Relaxed structures: Pb(001) on AlF3(11−20) (rhombohedral trifluoride structure)

The metal film is strained to fit the substrate, and the learned potential PET-MAD placed it. DFT then relaxed the substrate's upper half and the film's two nearest planes, with the rest of the film rigid.

The interface (16 Al, 48 F and 24 Pb atoms), relaxed in r2SCAN+rVV10:
88
Lattice="-6.9337 0 0 -0.5675 -9.9883 0 0 0 31.6618" pbc="T T F"
F -4.503 -9.116 5.5
F -6.75 -5.866 5.5
F -4.22 -4.122 5.5
F -6.466 -0.872 5.5
F -2.018 -4.994 6.392
F -1.734 0 6.392
Al -4.049 -9.931 6.85
Al -7.205 -5.051 6.851
Al -3.765 -4.937 6.85
Al -6.921 -0.057 6.851
F -5.485 -4.995 7.476
F -5.201 0 7.476
F -0.776 -8.458 7.646
F -3.543 -6.525 7.646
F -0.492 -3.464 7.646
F -3.259 -1.53 7.646
F -3.602 -8.957 8.248
F -0.717 -6.025 8.249
F -3.318 -3.963 8.248
F -0.434 -1.031 8.249
F -5.626 -7.491 8.707
F -5.343 -2.497 8.707
Al -7.353 -7.519 9.167
Al -3.899 -7.463 9.167
Al -7.069 -2.525 9.167
Al -3.616 -2.469 9.167
F -2.159 -7.491 9.636
F -1.876 -2.497 9.636
F -7.094 -8.992 10.129
F -4.158 -5.99 10.129
F -6.81 -3.998 10.129
F -3.874 -0.996 10.129
F -4.279 -8.462 10.634
F -6.973 -6.519 10.633
F -3.995 -3.468 10.634
F -6.69 -1.525 10.633
F -2.018 -4.995 11.104
F -1.737 -0.003 11.102
Al -4.041 -9.955 11.58
Al -7.215 -5.026 11.579
Al -3.756 -4.962 11.578
Al -6.933 -0.031 11.577
F -5.771 -9.985 12.031
F -5.485 -4.992 12.03
F -0.871 -8.516 12.481
F -3.459 -6.459 12.495
F -0.581 -3.525 12.49
F -3.177 -1.463 12.499
F -3.685 -9.015 13.102
F -0.637 -5.965 13.098
F -3.4 -4.024 13.099
F -0.356 -0.967 13.097
F -5.629 -7.488 13.288
F -5.344 -2.492 13.287
Al -7.355 -7.561 13.888
Al -3.904 -7.425 13.899
Al -7.069 -2.557 13.893
Al -3.619 -2.439 13.898
F -2.16 -7.485 14.368
F -1.876 -2.495 14.367
F -6.912 -8.499 15.171
F -4.361 -6.535 15.215
F -6.622 -3.468 15.193
F -4.073 -1.561 15.222
Pb -5.834 -7.687 18.042
Pb -2.375 -7.69 18.034
Pb -5.622 -4.369 18.007
Pb -2.195 -4.366 17.997
Pb -5.516 -1.026 18.009
Pb -1.98 -1.017 18.006
Pb -3.828 -2.684 20.341
Pb -0.362 -2.706 20.341
Pb -4.202 -9.362 20.377
Pb -0.743 -9.351 20.37
Pb -4.009 -6.024 20.366
Pb -0.549 -6.019 20.373
Pb -5.849 -7.688 23.104
Pb -2.383 -7.688 23.104
Pb -5.66 -4.358 23.104
Pb -2.193 -4.358 23.104
Pb -5.471 -1.029 23.104
Pb -2.004 -1.029 23.104
Pb -4.211 -9.353 25.581
Pb -0.744 -9.353 25.581
Pb -4.021 -6.023 25.581
Pb -0.555 -6.023 25.581
Pb -3.832 -2.694 25.581
Pb -0.365 -2.694 25.581

The substrate's slab alone (16 Al and 48 F atoms), relaxed in r2SCAN+rVV10:
64
Lattice="-6.9337 0 0 -0.5675 -9.9883 0 0 0 31.6618" pbc="T T F"
F -4.503 -9.116 5.5
F -6.75 -5.866 5.5
F -4.22 -4.122 5.5
F -6.466 -0.872 5.5
F -2.018 -4.994 6.392
F -1.734 0 6.392
Al -4.049 -9.931 6.85
Al -7.205 -5.051 6.851
Al -3.765 -4.937 6.85
Al -6.921 -0.057 6.851
F -5.485 -4.995 7.476
F -5.201 0 7.476
F -0.776 -8.458 7.646
F -3.543 -6.525 7.646
F -0.492 -3.464 7.646
F -3.259 -1.53 7.646
F -3.602 -8.957 8.248
F -0.717 -6.025 8.249
F -3.318 -3.963 8.248
F -0.434 -1.031 8.249
F -5.626 -7.491 8.707
F -5.343 -2.497 8.707
Al -7.353 -7.519 9.167
Al -3.899 -7.463 9.167
Al -7.069 -2.525 9.167
Al -3.616 -2.469 9.167
F -2.159 -7.491 9.636
F -1.876 -2.497 9.636
F -7.094 -8.992 10.129
F -4.158 -5.99 10.129
F -6.81 -3.998 10.129
F -3.874 -0.996 10.129
F -4.276 -8.46 10.637
F -6.976 -6.522 10.637
F -3.992 -3.466 10.637
F -6.693 -1.528 10.637
F -2.018 -4.995 11.107
F -1.734 0 11.107
Al -4.039 -9.957 11.578
Al -7.213 -5.026 11.578
Al -3.755 -4.963 11.578
Al -6.93 -0.032 11.578
F -5.484 -4.994 12.027
F -5.201 0 12.027
F -0.86 -8.526 12.497
F -3.459 -6.457 12.498
F -0.576 -3.532 12.497
F -3.175 -1.462 12.498
F -3.686 -9.024 13.104
F -0.632 -5.96 13.104
F -3.402 -4.029 13.104
F -0.349 -0.965 13.104
F -5.626 -7.491 13.265
F -5.342 -2.497 13.265
Al -7.346 -7.551 13.893
Al -3.906 -7.433 13.894
Al -7.062 -2.557 13.893
Al -3.622 -2.439 13.894
F -2.159 -7.491 14.355
F -1.875 -2.497 14.355
F -6.889 -8.376 15.238
F -4.364 -6.611 15.241
F -6.605 -3.382 15.238
F -4.08 -1.617 15.241

The strained film alone (24 Pb atoms), relaxed in r2SCAN+rVV10:
24
Lattice="-6.9337 0 0 -0.5675 -9.9883 0 0 0 31.6618" pbc="T T F"
Pb -5.939 -7.676 17.05
Pb -2.472 -7.676 17.05
Pb -5.75 -4.346 17.05
Pb -2.283 -4.346 17.05
Pb -5.561 -1.017 17.05
Pb -2.094 -1.017 17.05
Pb -4.301 -9.341 19.416
Pb -0.834 -9.341 19.416
Pb -4.112 -6.011 19.416
Pb -0.645 -6.011 19.416
Pb -3.922 -2.682 19.416
Pb -0.456 -2.682 19.416
Pb -5.939 -7.675 22.161
Pb -2.472 -7.675 22.161
Pb -5.75 -4.346 22.161
Pb -2.283 -4.346 22.161
Pb -5.56 -1.016 22.161
Pb -2.094 -1.016 22.161
Pb -4.3 -9.34 24.638
Pb -0.833 -9.34 24.638
Pb -4.111 -6.01 24.638
Pb -0.644 -6.01 24.638
Pb -3.922 -2.681 24.638
Pb -0.455 -2.681 24.638
